Relaxed structures from a DFT study of an O vacancy holding one H in amorphous In-Ga oxide (In:Ga = 2:1)

They can include metastable forms and reference structures, such as a clean host or a free molecule. Learned potentials proposed many of the starting structures, and made any amorphous part.

A periodic cell (Ga24HIn48O107, charge +1), relaxed in HSE06:
180
Lattice="13.1881 0 0 0 13.1881 0 0 0 13.1881" pbc="T T T"
In 2.481 0.818 0.192
In 8.277 0.992 0.225
O 12.02 10.503 0.324
O 7.535 7.334 0.364
In 0.778 11.201 0.428
O 2.789 11.914 0.425
O 10.233 12.867 0.463
O 10.561 8.164 0.574
O 2.44 6.936 0.696
Ga 4.388 11.073 0.838
O 3.768 3.654 0.934
In 11.846 0.989 1.031
Ga 0.626 7.013 0.994
Ga 8.815 8.508 0.958
O 8.178 10.245 0.981
O 0.692 0.384 1.247
In 10.026 4.075 1.164
O 6.388 1.99 1.329
O 11.889 3.081 1.316
Ga 0.25 4.035 1.412
O 7.599 4.787 1.448
O 0.408 8.73 1.614
Ga 11.762 9.227 1.637
O 9.091 2.347 1.814
O 5.653 8.422 1.83
O 7.749 12.99 1.914
O 12.896 5.775 1.992
O 3.59 0.899 2.053
In 9.441 11.86 2.188
In 3.641 7.606 2.332
Ga 7.096 3.303 2.441
In 6.852 6.635 2.381
In 5.775 0.265 2.464
O 5.196 11.349 2.484
O 4.805 5.977 2.598
O 0.783 11.251 2.618
O 3.108 9.564 2.654
O 1.379 3.678 2.793
O 10.069 5.331 2.832
O 8.344 8.237 2.771
In 6.843 9.94 2.828
O 10.925 10.478 2.842
O 10.977 0.238 2.926
In 3.403 2.937 2.936
In 1.948 13.114 3.102
O 11.597 8.068 3.205
Ga 11.553 6.242 3.356
O 5.439 3.432 3.462
In 1.172 9.301 3.546
In 9.691 1.764 3.725
O 1.979 7.24 3.831
In 12.287 11.903 3.781
O 8.473 10.778 3.88
Ga 4.009 10.368 4.041
O 7.966 3.092 4.118
In 9.865 8.865 4.095
In 1.361 5.21 4.229
O 7.017 5.792 4.237
Ga 5.074 5.228 4.319
O 0.394 0.168 4.471
O 5.718 0.64 4.475
O 2.654 1.513 4.506
O 3.144 11.915 4.514
O 3.255 4.441 4.615
O 5.621 9.738 4.637
O 10.59 3.367 4.744
In 8.949 5.035 4.676
O 12.597 5.624 4.751
O 9.96 6.903 5.09
O 0.099 10.359 5.147
O 8.909 0.49 5.175
In 6.266 2.509 5.284
O 4.717 6.816 5.415
O 2.784 9.492 5.357
O 11.041 11.941 5.527
In 4.054 0.245 5.692
Ga 1.141 1.288 5.76
In 8.904 11.602 5.782
H 11.255 12.831 5.837
In 2.853 7.464 5.864
O 5.532 4.365 6.066
O 9.916 9.571 6.084
In 1.763 11.116 6.21
Ga 11.365 2.988 6.311
Ga 6.261 9.546 6.34
O 1.576 5.844 6.497
O 12.516 1.562 6.628
O 7.241 8.062 6.56
O 4.599 2.005 6.683
In 3.466 3.785 6.659
In 6.243 6.214 6.746
In 12.687 6.348 6.673
O 7.107 11.145 6.695
O 1.633 2.785 6.798
O 8.263 5.387 6.796
O 2.077 13.102 6.788
Ga 8.917 1.181 6.86
In 9.259 7.584 6.933
In 11.846 10.15 6.865
O 7.307 2.038 7.119
O 12.848 8.34 7.241
O 9.899 2.632 7.362
O 12.149 4.244 7.489
O 4.724 12.443 7.533
O 9.418 12.853 7.745
O 2.943 7.716 7.91
O 10.926 6.704 7.969
In 8.308 3.789 8.137
O 5.371 9.666 8.142
In 0.246 2.658 8.341
O 2.3 10.643 8.262
Ga 6.237 11.55 8.309
In 11.707 12.72 8.417
In 5.615 1.681 8.451
O 3.76 4.734 8.489
Ga 3.517 9.274 8.604
In 2.127 5.946 8.721
O 5.887 6.54 8.811
O 10.995 9.564 8.789
In 2.988 12.707 8.773
Ga 11.372 5.133 9.001
Ga 12.084 8.001 9.035
O 8.685 8.217 8.973
O 13.154 6.158 9.147
O 6.583 3.393 9.369
O 9.516 4.932 9.432
O 7.799 10.89 9.426
O 6.462 13.153 9.405
O 3.779 1.381 9.454
O 12.183 1.359 9.511
In 6.655 8.267 9.595
O 1.036 12.802 9.57
Ga 9.466 9.986 9.697
O 8.905 1.93 9.839
O 1.46 3.52 9.776
In 8.61 12.954 9.795
Ga 9.228 6.699 9.974
O 0.171 8.899 10.044
In 0.629 10.87 10.139
O 10.514 12.029 10.073
In 5.257 5.066 10.184
O 3.42 8.821 10.38
O 11.835 4.105 10.48
O 3.994 11.723 10.482
O 10.89 7.211 10.606
Ga 2.836 2.446 10.65
In 10.675 2.438 10.924
O 2.113 6.136 10.915
O 7.7 6.66 10.906
Ga 0.049 0.626 11.011
Ga 7.633 2.776 10.986
In 0.438 4.835 11.136
O 3.908 3.823 11.307
In 1.526 8.045 11.339
O 6.342 9.28 11.343
In 5.345 13.12 11.329
Ga 3.529 10.283 11.495
O 1.523 1.539 11.65
O 9.453 9.967 11.558
O 12.951 12.071 11.714
O 6.613 4.152 11.825
O 8.322 12.662 11.845
O 6.656 1.501 11.873
O 1.664 10.088 11.905
O 11.894 1.35 12.146
O 4.862 6.293 12.074
In 10.829 11.564 12.113
O 4.048 1.29 12.187
In 7.537 10.79 12.176
O 9.092 2.84 12.324
Ga 11.131 6.993 12.416
O 13.004 6.967 12.484
In 7.923 5.506 12.609
In 3.178 5.217 12.842
O 10.049 5.536 12.844
In 5.59 8.042 12.827
In 5.249 2.846 12.917
O 5.736 11.817 12.916
O 1.119 4.419 13.03
O 4.121 9.533 13.061

A periodic cell (Ga24HIn48O107, charge +1), relaxed in r2SCAN:
180
Lattice="13.1881 0 0 0 13.1881 0 0 0 13.1881" pbc="T T T"
In 2.48 0.757 0.088
In 8.275 0.946 0.299
O 2.857 11.861 0.255
O 7.575 7.335 0.356
O 10.591 8.236 0.547
O 11.889 10.734 0.506
In 0.745 11.178 0.466
O 2.398 7.023 0.558
O 10.171 12.965 0.658
Ga 4.507 11.123 0.758
O 3.747 3.589 0.915
Ga 8.831 8.546 0.93
O 8.245 10.295 0.922
Ga 0.579 7.022 1.018
In 11.882 0.916 1.109
In 10.008 4.03 1.121
O 0.721 0.313 1.184
O 11.881 3.022 1.176
O 6.388 1.945 1.332
Ga 0.253 3.958 1.338
O 7.625 4.774 1.471
O 0.377 8.78 1.547
Ga 11.739 9.317 1.685
O 5.684 8.464 1.83
O 9.032 2.346 1.882
O 3.577 0.831 1.997
O 7.74 12.94 2.019
O 13.047 5.711 2.092
In 6.858 6.653 2.347
In 3.658 7.659 2.266
In 9.475 11.843 2.324
Ga 7.134 3.263 2.432
In 5.763 0.258 2.51
O 4.778 5.979 2.469
O 5.208 11.352 2.451
O 3.094 9.6 2.606
O 1.318 3.472 2.727
O 8.36 8.256 2.747
O 0.744 11.277 2.7
O 10.099 5.261 2.813
In 6.893 9.987 2.845
In 3.386 2.869 2.897
O 11.003 0.189 3.087
O 10.983 10.496 3.071
In 1.92 13.09 3.096
O 11.614 8.05 3.196
O 5.429 3.446 3.399
Ga 11.462 6.242 3.512
In 1.172 9.321 3.52
In 9.678 1.713 3.765
O 1.958 7.258 3.772
In 1.303 5.216 3.924
Ga 4.03 10.362 4.001
O 8.522 10.732 4.034
In 9.844 8.84 4.103
O 7.942 3.048 4.17
Ga 5.018 5.266 4.222
O 6.986 5.794 4.203
In 12.225 11.946 4.153
O 0.334 0.315 4.422
O 3.187 4.473 4.449
O 5.71 0.648 4.519
O 2.673 1.479 4.496
O 3.143 11.893 4.518
In 8.907 4.967 4.634
O 5.653 9.824 4.641
O 10.63 3.325 4.735
O 12.648 5.575 4.772
O 10.024 6.789 5.017
O 8.957 0.344 5.17
O 0.158 10.347 5.208
In 6.138 2.584 5.261
O 4.675 6.875 5.285
O 2.814 9.429 5.313
In 4.043 0.231 5.727
Ga 1.146 1.278 5.751
In 2.806 7.415 5.888
O 5.408 4.448 5.993
In 9.054 11.504 6.042
O 9.97 9.383 6.125
In 1.904 11.042 6.243
Ga 11.319 2.922 6.335
O 11.298 11.817 6.337
Ga 6.271 9.61 6.363
In 3.315 3.901 6.548
O 7.252 8.09 6.455
O 4.462 2.081 6.628
O 1.738 5.672 6.601
Ga 8.683 1.223 6.732
O 1.51 2.802 6.733
In 12.829 6.15 6.729
In 6.181 6.276 6.687
In 11.934 9.794 6.743
O 12.429 1.463 6.767
O 8.236 5.382 6.752
O 7.115 11.193 6.82
O 1.99 13.075 6.768
In 9.243 7.406 6.918
O 7.184 2.2 7.08
O 13.127 8.167 7.208
O 9.821 2.554 7.318
O 12.098 4.18 7.511
O 4.506 12.292 7.505
O 9.205 13.007 7.771
O 11.06 6.731 7.951
O 3.003 7.637 7.959
O 5.341 9.623 8.116
In 11.441 13.179 8.069
In 8.315 3.799 8.153
O 2.234 10.546 8.295
H 9.183 10.469 8.271
Ga 6.069 11.701 8.341
In 0.273 2.714 8.399
In 5.377 2.064 8.474
O 3.885 4.565 8.489
Ga 3.521 9.219 8.663
In 2.277 5.836 8.827
O 5.843 6.621 8.76
In 2.775 12.698 8.793
O 8.723 8.076 8.867
O 11.742 9.776 8.92
Ga 11.367 5.127 9.041
Ga 12.357 7.851 9.072
O 0.015 6.024 9.161
O 6.295 0.344 9.255
O 3.522 1.437 9.307
O 0.652 12.594 9.3
O 6.612 3.514 9.428
O 9.539 4.951 9.395
O 12.15 1.48 9.519
In 6.717 8.372 9.463
Ga 10.038 10.383 9.543
O 1.472 3.634 9.804
O 7.184 11.265 9.793
O 10.637 12.233 9.835
In 8.456 13.07 9.763
O 8.911 2.022 9.866
Ga 9.214 6.707 9.991
O 0.5 8.573 10.104
In 0.392 10.626 10.068
In 5.388 5.167 10.247
O 3.541 8.911 10.472
O 3.833 11.831 10.472
Ga 2.788 2.475 10.645
O 11.811 4.12 10.558
O 10.92 7.206 10.589
O 7.641 6.484 10.847
Ga 13.153 0.452 10.872
In 10.7 2.421 10.999
Ga 7.652 2.786 11.044
O 2.212 6.077 10.97
In 0.39 4.956 11.191
In 5.364 13.115 11.186
O 3.961 3.804 11.281
O 9.68 10.168 11.338
O 6.608 9.141 11.356
O 1.468 1.368 11.488
In 1.848 7.999 11.569
Ga 3.393 10.439 11.566
O 12.943 11.921 11.661
O 8.638 12.713 11.832
O 6.733 1.424 11.893
O 6.614 4.1 11.924
O 1.59 10.044 11.983
In 7.641 10.831 11.977
O 11.764 1.021 12.109
O 4.033 1.289 12.067
O 4.883 6.299 12.109
In 10.796 11.867 12.124
O 9.131 2.869 12.404
Ga 11.125 7.008 12.414
O 12.973 6.816 12.521
In 7.942 5.492 12.63
In 3.207 5.169 12.83
In 5.641 8.077 12.793
O 5.837 11.855 12.81
In 5.246 2.78 12.91
O 10.056 5.562 12.856
O 1.172 4.302 12.99
O 4.176 9.569 13.023

A periodic cell (Ga24HIn48O107, charge +1), relaxed in HSE06:
180
Lattice="13.1881 0 0 0 13.1881 0 0 0 13.1881" pbc="T T T"
In 2.489 0.73 0.099
In 8.293 0.953 0.3
O 2.867 11.848 0.259
O 7.555 7.325 0.364
O 2.395 7.03 0.55
O 10.569 8.245 0.525
O 11.906 10.711 0.51
In 0.741 11.185 0.484
Ga 4.527 11.118 0.748
O 10.2 12.961 0.653
O 3.78 3.639 0.922
Ga 8.813 8.538 0.929
O 8.238 10.286 0.913
Ga 0.579 7.024 1.018
In 11.894 0.926 1.092
In 10.019 4.023 1.123
O 0.717 0.288 1.181
O 11.895 3.025 1.187
Ga 0.26 3.974 1.335
O 6.373 1.952 1.357
O 7.598 4.777 1.464
O 0.366 8.764 1.597
Ga 11.728 9.302 1.686
O 5.678 8.464 1.813
O 9.045 2.348 1.874
O 3.553 0.846 2.005
O 7.763 12.957 2.01
O 13.06 5.713 2.092
In 3.65 7.671 2.241
In 6.835 6.651 2.345
In 9.484 11.847 2.315
Ga 7.105 3.283 2.439
O 5.232 11.366 2.436
In 5.79 0.26 2.522
O 4.764 6.011 2.502
O 3.116 9.605 2.609
O 1.337 3.5 2.717
O 8.338 8.257 2.745
O 0.768 11.279 2.71
O 10.097 5.224 2.825
In 6.889 9.978 2.835
In 3.383 2.885 2.892
O 11.008 0.194 3.082
O 10.983 10.503 3.068
In 1.931 13.093 3.108
O 11.539 8.033 3.166
O 5.404 3.46 3.413
Ga 11.426 6.238 3.535
In 1.201 9.337 3.526
In 9.672 1.712 3.751
O 1.968 7.266 3.769
In 1.301 5.237 3.914
Ga 4.039 10.362 4.009
O 8.518 10.735 4.011
In 9.821 8.844 4.091
In 12.23 11.948 4.137
O 7.92 3.04 4.156
Ga 5 5.277 4.24
O 6.976 5.777 4.184
O 0.353 0.29 4.444
O 5.699 0.67 4.516
O 2.678 1.477 4.5
O 3.167 4.481 4.475
O 3.167 11.897 4.528
In 8.881 4.955 4.627
O 5.66 9.824 4.642
O 10.592 3.307 4.755
O 12.653 5.605 4.769
O 9.998 6.771 5.008
O 8.959 0.35 5.161
O 0.153 10.362 5.216
In 6.12 2.601 5.261
O 4.681 6.87 5.322
O 2.792 9.433 5.287
In 4.055 0.238 5.736
Ga 1.173 1.268 5.756
In 2.814 7.423 5.873
O 5.395 4.45 6.003
In 9.05 11.508 6.017
O 9.971 9.372 6.099
In 1.903 11.052 6.229
Ga 11.3 2.919 6.346
O 11.267 11.821 6.335
O 7.249 8.059 6.441
Ga 6.291 9.588 6.362
O 4.461 2.087 6.644
In 3.306 3.902 6.567
O 1.724 5.71 6.603
Ga 8.666 1.225 6.716
O 1.508 2.791 6.743
O 8.222 5.36 6.746
In 12.824 6.158 6.727
In 6.177 6.26 6.708
In 11.915 9.811 6.74
O 12.405 1.463 6.771
O 7.137 11.167 6.812
O 2.019 13.072 6.777
In 9.238 7.391 6.901
O 7.175 2.199 7.066
O 13.081 8.174 7.206
O 9.806 2.541 7.332
O 12.098 4.175 7.507
O 4.573 12.34 7.525
O 9.171 13.013 7.764
O 11.054 6.72 7.946
O 3.013 7.669 7.935
In 11.364 0.028 8.042
O 5.377 9.612 8.125
In 8.303 3.795 8.155
H 9.199 10.431 8.242
O 2.302 10.563 8.238
Ga 6.111 11.673 8.35
In 0.264 2.705 8.393
In 5.404 1.995 8.468
O 3.828 4.613 8.492
Ga 3.547 9.236 8.655
In 2.259 5.906 8.805
O 5.86 6.581 8.781
O 8.711 8.036 8.837
In 2.823 12.677 8.803
O 11.747 9.799 8.915
Ga 11.37 5.124 9.029
O 0.02 6.032 9.145
Ga 12.348 7.862 9.06
O 6.321 0.326 9.305
O 3.561 1.418 9.34
O 6.599 3.485 9.419
O 9.541 4.942 9.376
O 0.758 12.566 9.386
O 12.173 1.446 9.507
In 6.739 8.315 9.489
Ga 10.043 10.415 9.528
O 1.448 3.582 9.821
O 7.248 11.255 9.778
O 10.623 12.255 9.81
In 8.466 13.074 9.78
O 8.92 2.017 9.886
Ga 9.238 6.697 9.975
O 0.483 8.596 10.1
In 0.364 10.637 10.103
In 5.339 5.124 10.229
O 11.815 4.12 10.544
O 3.497 8.925 10.463
O 3.865 11.822 10.489
O 10.931 7.197 10.586
Ga 2.783 2.458 10.65
Ga 13.169 0.449 10.881
O 7.693 6.519 10.873
In 10.709 2.424 10.998
O 2.187 6.091 10.951
Ga 7.654 2.78 11.054
In 0.402 4.933 11.17
In 5.361 13.132 11.215
O 3.943 3.797 11.286
O 6.6 9.14 11.346
O 9.685 10.189 11.321
O 1.487 1.352 11.521
In 1.82 8.007 11.553
Ga 3.38 10.439 11.571
O 12.889 11.924 11.666
O 8.639 12.709 11.845
O 6.741 1.433 11.926
O 6.615 4.107 11.907
O 1.576 10.049 12
In 7.641 10.827 11.958
O 11.791 1.066 12.107
O 4.049 1.294 12.11
O 4.868 6.305 12.08
In 10.786 11.844 12.138
O 9.142 2.868 12.4
Ga 11.121 7.003 12.415
O 12.967 6.827 12.529
In 7.94 5.492 12.63
In 3.202 5.177 12.817
In 5.638 8.07 12.776
O 5.848 11.842 12.793
In 5.252 2.795 12.924
O 10.05 5.56 12.874
O 1.169 4.323 12.982
O 4.188 9.569 13.01
